Relaxed crystal structures

CdAs2O6 (P-31m), relaxed in r2SCAN+rVV10:
{"group": "P-31m", "cell": {"a": 4.838, "c": 4.864}, "sites": [["Cd", "1a", 0, 0, 0], ["As", "2d", "1/3", "2/3", 0.5], ["O", "6k", 0.3757, 0, 0.2899]]}

MgAs2O6 (P-31m), relaxed in r2SCAN+rVV10:
{"group": "P-31m", "cell": {"a": 4.763, "c": 4.514}, "sites": [["Mg", "1a", 0, 0, 0], ["As", "2d", "1/3", "2/3", 0.5], ["O", "6k", 0.3626, 0, 0.2761]]}

AlAsO4 (I41md), relaxed in r2SCAN+rVV10:
{"group": "I4_1md", "cell": {"a": 6.149, "c": 5.655}, "sites": [["Al", "4a", 0, 0, 0], ["As", "4a", 0, 0, 0.5195], ["O", "8b", 0, 0.3042, 0.9987], ["O", "8b", 0, 0.3091, 0.5146]]}

InAs3O9 (R-3m), relaxed in r2SCAN+rVV10:
{"group": "R-3m", "cell": {"a": 8.344, "c": 14.012}, "sites": [["In", "6c", 0, 0, 0.3302], ["As", "18g", 0.3311, 0, 0.5], ["O", "18h", 0.1259, 0.8741, 0.0985], ["O", "18h", 0.1206, 0.8794, 0.4234], ["O", "18h", 0.1238, 0.8762, 0.76]]}

AlAsO4 (P2/c), relaxed in r2SCAN+rVV10:
{"group": "P2/c", "cell": {"a": 4.274, "b": 5.241, "c": 4.69, "beta": 91.94}, "sites": [["Al", "2f", 0.5, 0.652, 0.25], ["As", "2e", 0, 0.161, 0.25], ["O", "4g", 0.2273, 0.8888, 0.4281], ["O", "4g", 0.2633, 0.3804, 0.4124]]}

MgCd2As6O18 (R-3m), relaxed in r2SCAN+rVV10:
{"group": "R-3m", "cell": {"a": 8.35, "c": 14.265}, "sites": [["Mg", "3a", 0, 0, 0], ["Cd", "6c", 0, 0, 0.3336], ["As", "18g", 0.3345, 0, 0.5], ["O", "18h", 0.1216, 0.8784, 0.0947], ["O", "18h", 0.1255, 0.8745, 0.4295], ["O", "18h", 0.1253, 0.8747, 0.7615]]}

SrCd2As6O18 (R-3m), relaxed in r2SCAN+rVV10:
{"group": "R-3m", "cell": {"a": 8.397, "c": 15.161}, "sites": [["Sr", "3a", 0, 0, 0], ["Cd", "6c", 0, 0, 0.3326], ["As", "18g", 0.3313, 0, 0.5], ["O", "18h", 0.1274, 0.8726, 0.101], ["O", "18h", 0.1243, 0.8757, 0.4308], ["O", "18h", 0.1266, 0.8734, 0.7648]]}
